Relaxed surfaces of CsNaSiAs2 (Cmme)

Miller indices refer to the conventional cell with roughly a = 6.2 Å, b = 14.4 Å, c = 6.5 Å. A slab's termination, or an adsorbate's site, needn't be the most stable one. Unless it was free, the lattice is the bulk crystal's, which may come from another functional.

A (010) slab (8 As, 4 Cs, 4 Na and 4 Si atoms), relaxed in r2SCAN+rVV10:
20
Lattice="6.2286 0 0 0 6.5558 0 0 0 30.6746" pbc="T T F"
Cs 0 1.517 8.71
As 3.114 2.156 10.396
As 0 4.568 10.436
Si 1.562 3.346 11.75
Si 4.666 3.346 11.75
Na 1.606 0.017 11.762
Na 4.623 0.017 11.762
As 0 2.079 13.027
As 3.114 4.51 13.138
Cs 0 4.926 15.318
Cs 3.114 1.63 15.356
As 0 2.045 17.536
As 3.114 4.477 17.648
Si 1.552 3.21 18.925
Si 4.677 3.21 18.925
Na 1.509 6.538 18.913
Na 4.72 6.538 18.913
As 3.114 1.988 20.239
As 0 4.4 20.278
Cs 3.114 5.039 21.965

A (131) slab (16 As, 8 Cs, 8 Na and 8 Si atoms), relaxed in r2SCAN+rVV10:
40
Lattice="9.0429 0 0 -2.6077 9.8469 0 0 0 27.8515" pbc="T T F"
Na 1.112 0.624 7.806
Si 5.703 0.761 8.666
As 7.599 1.929 8.736
As 2.811 8.305 8.652
Cs 5.424 4.846 9.077
As -1.088 7.811 9.084
As 3.581 1.527 9.205
Cs 0.909 4.822 9.204
Si 0.821 9.034 9.747
Na 5.459 9.072 9.749
Si -1.283 7.505 11.434
Na 3.245 7.556 11.43
As 7.561 5.185 11.988
As 0.662 8.701 12.114
Cs 1.151 1.782 12.276
Cs 5.679 1.814 12.353
As 3.624 4.824 12.41
As 5.809 8.273 12.568
Na 1.071 6.013 13.125
Si 5.604 5.967 13.101
Na -1.071 4.363 14.727
Si 3.439 4.409 14.75
As 3.234 2.103 15.283
As 5.419 5.552 15.442
Cs 3.364 8.562 15.499
Cs -1.151 8.594 15.576
As 8.38 1.675 15.738
As 1.482 5.19 15.864
Na 5.798 2.82 16.421
Si 1.283 2.871 16.418
Na 3.584 1.304 18.103
Si 8.222 1.342 18.104
Cs -0.909 5.554 18.647
As 5.462 8.849 18.646
As 1.088 2.565 18.768
Cs 3.619 5.53 18.775
As 1.443 8.446 19.115
As 6.232 2.07 19.199
Si 3.339 9.615 19.186
Na -1.112 9.752 20.045

A (021) slab (12 As, 6 Cs, 6 Na and 6 Si atoms), relaxed in r2SCAN+rVV10:
30
Lattice="6.2286 0 0 -3.1143 9.6986 0 0 0 30.8738" pbc="T T F"
Na 3.111 2.062 8.175
As 0.001 1.94 8.95
Cs 0 5.541 9.697
As 3.114 0.354 10.533
As 3.113 3.941 10.605
Si 1.529 2.097 10.73
Si 4.698 2.098 10.728
Cs 3.113 8.309 11.713
As -0.002 2.105 12.565
Na 1.583 4.442 13.078
Na 4.645 4.444 13.079
As 0 6.8 13.638
Cs 3.113 0.686 14.22
Si -1.559 6.647 15.437
Si 1.559 6.647 15.437
As 3.114 8.451 15.378
As 3.114 4.843 15.496
Cs 0.002 2.91 16.654
As 0 6.494 17.235
Na -1.583 8.852 17.795
Na 1.584 8.851 17.795
As 3.116 1.491 18.309
Cs 3.116 4.986 19.16
Si 1.585 1.499 20.143
Si 4.644 1.498 20.146
As 0 3.241 20.34
As 3.115 9.353 20.269
Cs 0 7.753 21.177
As 3.113 1.656 21.923
Na 0.003 1.534 22.699

A (010) slab (12 As, 6 Cs, 6 Na and 6 Si atoms), relaxed in r2SCAN+rVV10 with the first 12 atoms held:
30
Lattice="6.2286 0 0 0 6.5558 0 0 0 37.822" pbc="T T F"
Cs 3.114 1.624 15.337
Cs 0 4.932 15.337
As 0 2.061 17.58
As 3.114 4.495 17.58
Na 1.557 0 18.911
Na 4.671 0 18.911
Si 1.557 3.278 18.911
Si 4.671 3.278 18.911
As 3.114 2.061 20.242
As 0 4.495 20.242
Cs 0 1.624 22.485
Cs 3.114 4.932 22.485
Cs 0 1.517 8.71
As 3.114 2.156 10.396
As 0 4.568 10.436
Si 1.562 3.346 11.75
Si 4.666 3.346 11.75
Na 1.606 0.017 11.762
Na 4.623 0.017 11.762
As 0 2.079 13.027
As 3.114 4.51 13.138
As 3.114 2.045 24.684
As 0 4.477 24.795
Si 1.562 3.21 26.072
Si 4.666 3.21 26.072
Na 1.606 6.538 26.06
Na 4.623 6.538 26.06
As 0 1.988 27.386
As 3.114 4.4 27.426
Cs 0 5.039 29.112
